Relaxed structures from a DFT study of the aqueous cleavage of the Si-N bond of Si(NH2)2(OH)-NHSiH3 (a cluster model of silicon nitride) by acetic acid; 3 further explicit waters

They can include metastable forms and fragments. Learned potentials proposed many of the starting structures.

The reactants' complex (2 C, 19 H, 3 N, 6 O and 2 Si atoms, singlet), relaxed in B3LYP-D4 in a continuum of water:
32
pbc="F F F"
N -2.708 -0.218 1.516
Si -1.831 -0.051 0.08
N -1.001 1.563 0.324
O -0.605 -1.057 -0.284
N -2.855 -0.025 -1.272
Si -2.575 -0.577 -2.898
O 1.449 -0.95 1.285
C 2.691 -1.049 1.001
C 3.666 -0.9 2.154
O 3.128 -1.268 -0.157
O 1.473 -0.657 -2.208
O 0.529 1.157 2.692
O 0.891 1.981 -1.748
H -3.416 -0.943 1.612
H -2.305 0.028 2.418
H -0.455 1.561 1.218
H -1.661 2.347 0.376
H 0.233 -1.058 0.294
H -3.781 0.373 -1.111
H -2.488 -2.057 -2.981
H -1.31 -0.019 -3.435
H -3.716 -0.113 -3.722
H -0.323 1.773 -0.45
H 3.457 0.034 2.698
H 4.707 -0.904 1.808
H 3.514 -1.73 2.862
H 2.11 -0.902 -1.484
H 0.615 -0.917 -1.823
H -0.001 0.865 3.449
H 0.926 0.329 2.317
H 0.485 2.33 -2.556
H 1.157 1.053 -1.977

An intermediate (2 C, 19 H, 3 N, 6 O and 2 Si atoms, singlet), relaxed in B3LYP-D4 in a continuum of water:
32
pbc="F F F"
N 1.212 -0.319 0.065
Si -0.361 -0.155 1.232
N -1.973 0.054 2.359
O -0.032 1.432 1.567
N 0.187 -1.438 2.258
Si 1.581 -2.465 2.283
O -1.075 0.534 -2.432
C -0.14 1.311 -2.78
C -0.32 2.169 -4.018
O 0.957 1.417 -2.146
O -1.37 -0.518 -0.04
O 1.519 3.025 -0.022
O -1.698 -3.249 -0.363
H 1.123 0.321 -0.76
H 1.317 -1.256 -0.339
H -2.563 0.802 1.981
H -1.766 0.308 3.33
H 0.616 1.95 1.03
H 1.357 2.551 -0.872
H 2.846 -1.696 2.434
H 1.435 -3.389 3.432
H 1.715 -3.256 1.031
H -1.613 -2.271 -0.275
H -1.277 1.971 -4.519
H 0.51 1.985 -4.717
H -0.271 3.231 -3.728
H -2.557 -0.788 2.385
H -1.172 -0.144 -0.951
H 2.479 2.993 0.104
H 2.104 -0.082 0.511
H -2.34 -3.375 -1.077
H -0.431 -1.653 3.04

The products' complex (2 C, 19 H, 3 N, 6 O and 2 Si atoms, singlet), relaxed in B3LYP-D4 in a continuum of water:
32
pbc="F F F"
N 2.81 0.196 1.17
Si 0.969 -0.318 0.692
N 1.27 -1.925 1.276
O 1.318 0.14 -0.867
N -0.673 0.318 -2.785
Si -1.461 1.848 -2.496
O -0.729 -0.847 0.21
C -1.915 -0.561 0.66
C -3.038 -1.282 -0.035
O -2.121 0.239 1.588
O 0.463 0.858 1.751
O 2.51 2.559 -1.437
O 0.346 -1.952 3.981
H 3.521 -0.307 0.631
H 3.015 0.036 2.161
H 2.228 -2.265 1.356
H -0.515 0.844 1.875
H 0.574 0.129 -1.537
H 2.081 1.695 -1.236
H -0.438 2.91 -2.654
H -1.975 1.836 -1.107
H -2.593 2.141 -3.415
H 0.67 -1.923 3.043
H -2.979 -1.096 -1.118
H -4.013 -0.96 0.35
H -2.917 -2.367 0.116
H 0.675 -2.668 0.916
H -1.257 -0.511 -2.652
H 1.785 3.118 -1.755
H 2.967 1.194 0.998
H -0.377 -1.308 4.004
H -0.199 0.229 -3.687

An intermediate (2 C, 19 H, 3 N, 6 O and 2 Si atoms, singlet), relaxed in B3LYP-D4 in a continuum of water:
32
pbc="F F F"
N -0.722 1.503 0.467
Si -0.689 -0.17 0.959
N -1.91 0.245 2.46
O -1.863 -1.232 0.424
N 0.517 -0.722 2.069
Si 1.965 -1.606 1.733
O -1.936 -2.026 -4.048
C -1.307 -1.385 -3.182
C -1.181 0.125 -3.283
O -0.746 -1.952 -2.169
O 0.42 -0.608 -0.458
O 2.231 1.129 -1.255
O 1.796 2.604 1.013
H -1.445 2.117 0.84
H -0.624 1.685 -0.532
H -1.545 0.955 3.104
H -2.816 0.588 2.125
H -1.712 -1.652 -0.442
H -0.016 -1.151 -1.264
H 2.561 -1.951 3.052
H 2.976 -0.83 0.972
H 1.726 -2.873 0.996
H 1.111 0.04 -0.799
H -1.666 0.508 -4.189
H -0.118 0.412 -3.282
H -1.64 0.588 -2.396
H -2.11 -0.588 3.023
H 0.338 -0.6 3.064
H 3.109 0.72 -1.293
H 2.246 1.709 -0.452
H 0.87 2.238 0.95
H 2.181 2.178 1.794

An intermediate (2 C, 19 H, 3 N, 6 O and 2 Si atoms, singlet), relaxed in B3LYP-D4 in a continuum of water:
32
pbc="F F F"
N -0.709 2.144 -0.228
Si -0.769 0.529 -0.963
N 1.221 0.661 -1.122
O -0.756 0.35 -2.651
N -0.539 -0.865 0.049
Si -1.782 -1.891 0.66
O 1.858 1.218 1.749
C 0.998 1.381 2.615
C 1.241 1.116 4.075
O -0.224 1.79 2.342
O -2.511 0.422 -0.92
O 0.263 -2.014 -3.612
O 2.384 -2.054 -1.869
H 0.04 2.772 -0.521
H -1.584 2.668 -0.27
H 1.519 1.382 -1.785
H 1.659 -0.223 -1.423
H -1.651 0.366 -3.023
H -2.944 0.774 -0.13
H -1.111 -2.935 1.484
H -2.562 -2.593 -0.393
H -2.756 -1.191 1.538
H -0.385 1.931 1.313
H 0.643 0.241 4.378
H 2.303 0.915 4.261
H 0.901 1.971 4.677
H 1.623 0.901 -0.204
H 0.405 -1.158 0.291
H -0.135 -1.17 -3.284
H -0.41 -2.69 -3.442
H 2.15 -2.601 -1.104
H 1.621 -2.148 -2.49

An intermediate (2 C, 19 H, 3 N, 6 O and 2 Si atoms, singlet), relaxed in B3LYP-D4 in a continuum of water:
32
pbc="F F F"
N 1.447 -1.134 -0.852
Si 0.021 -0.402 0.297
N -1.405 0.599 1.229
O 1.179 0.514 1.184
N 0.085 -1.721 1.479
Si 1.129 -1.853 2.827
O -1.896 0.918 -2.114
C -0.817 1.499 -1.893
C -0.42 2.731 -2.668
O 0.04 1.103 -1.003
O -1.16 -1.209 -0.678
O 2.507 2.318 -0.737
O -3.227 -2.467 0.548
H 1.642 -0.56 -1.676
H 1.186 -2.063 -1.191
H -1.519 1.561 0.898
H -1.187 0.658 2.226
H 1.746 1.126 0.688
H 1.627 1.977 -1.013
H 2.581 -1.847 2.488
H 0.939 -0.801 3.865
H 0.851 -3.161 3.49
H -2.458 -2.015 0.112
H -1.216 3.036 -3.357
H 0.5 2.519 -3.236
H -0.191 3.551 -1.971
H -2.318 0.143 1.148
H -1.61 -0.593 -1.296
H 3.144 1.815 -1.266
H 2.328 -1.235 -0.341
H -2.986 -2.501 1.486
H -0.543 -2.506 1.328

An intermediate (2 C, 19 H, 3 N, 6 O and 2 Si atoms, singlet), relaxed in B3LYP-D4 in a continuum of water:
32
pbc="F F F"
N -2.058 -0.334 -0.944
Si -0.186 -0.289 -0.533
N 0.193 -1.277 -2.203
O -0.407 -1.812 0.265
N -0.499 0.662 1.128
Si 0.035 2.368 1.204
O 1.587 -0.359 -0.106
C 2.643 0.166 -0.669
C 3.927 -0.098 0.069
O 2.6 0.828 -1.714
O -0.081 1.209 -1.369
O -2.552 -2.039 2.085
O -3.162 0.462 1.409
H -2.275 0.218 -1.778
H -2.401 -1.284 -1.109
H 0.285 -0.666 -3.02
H -0.532 -1.965 -2.427
H 0.403 -2.161 0.662
H 0.816 1.36 -1.723
H 1.409 2.524 0.692
H -0.939 3.216 0.491
H 0.025 2.735 2.643
H -0.075 0.122 1.889
H 3.857 0.341 1.076
H 4.783 0.33 -0.465
H 4.063 -1.183 0.194
H 1.066 -1.809 -2.132
H -1.557 0.642 1.344
H -2.892 -1.11 1.952
H -1.775 -2.063 1.485
H -3.664 1.214 1.754
H -2.639 0.053 -0.149

An intermediate (2 C, 19 H, 3 N, 6 O and 2 Si atoms, singlet), relaxed in B3LYP-D4 in a continuum of water:
32
pbc="F F F"
N -1.291 0.632 -0.463
Si -0.013 -0.65 -0.402
N 1.142 0.416 -1.6
O 1.203 -1.87 -0.278
N -1.082 -1.704 0.972
Si -0.958 -1.297 2.715
O 0.713 0.326 1.022
C 1.924 0.448 1.483
C 2.062 1.447 2.602
O 2.894 -0.193 1.051
O -0.794 -1.491 -1.707
O -1.439 -0.029 -3.964
O -1.196 2.406 -2.521
H -1.225 1.789 -1.711
H -2.214 0.248 -0.667
H 0.785 0.393 -2.559
H 2.104 0.073 -1.634
H 2.011 -1.531 0.151
H -0.315 -2.291 -1.964
H -1.844 -2.228 3.454
H -1.424 0.087 2.914
H 0.437 -1.505 3.145
H -2.064 -1.668 0.676
H 1.739 2.437 2.246
H 1.392 1.164 3.429
H 3.097 1.497 2.962
H 1.183 1.403 -1.329
H -0.799 -2.68 0.829
H -1.378 1.168 0.4
H -1.395 0.879 -3.595
H -2.014 2.923 -2.474
H -1.238 -0.599 -3.183

A reactant or product on its own (2 C, 8 H, 2 N, 3 O and 1 Si atoms, singlet), relaxed in B3LYP-D4 in a continuum of water:
16
pbc="F F F"
C 0.646 2.61 0.797
C 0.603 1.391 -0.073
O 1.208 1.267 -1.129
O -0.174 0.419 0.41
Si -0.469 -1.101 -0.313
N 0.947 -1.977 -0.014
N -1.796 -1.882 0.369
O -0.926 -0.79 -1.866
H 1.02 2.329 1.794
H -0.376 2.998 0.929
H 1.29 3.38 0.355
H 1.022 -2.958 -0.276
H 1.858 -1.523 -0.002
H -2.751 -1.66 0.1
H -1.745 -2.319 1.285
H -0.358 -0.185 -2.368
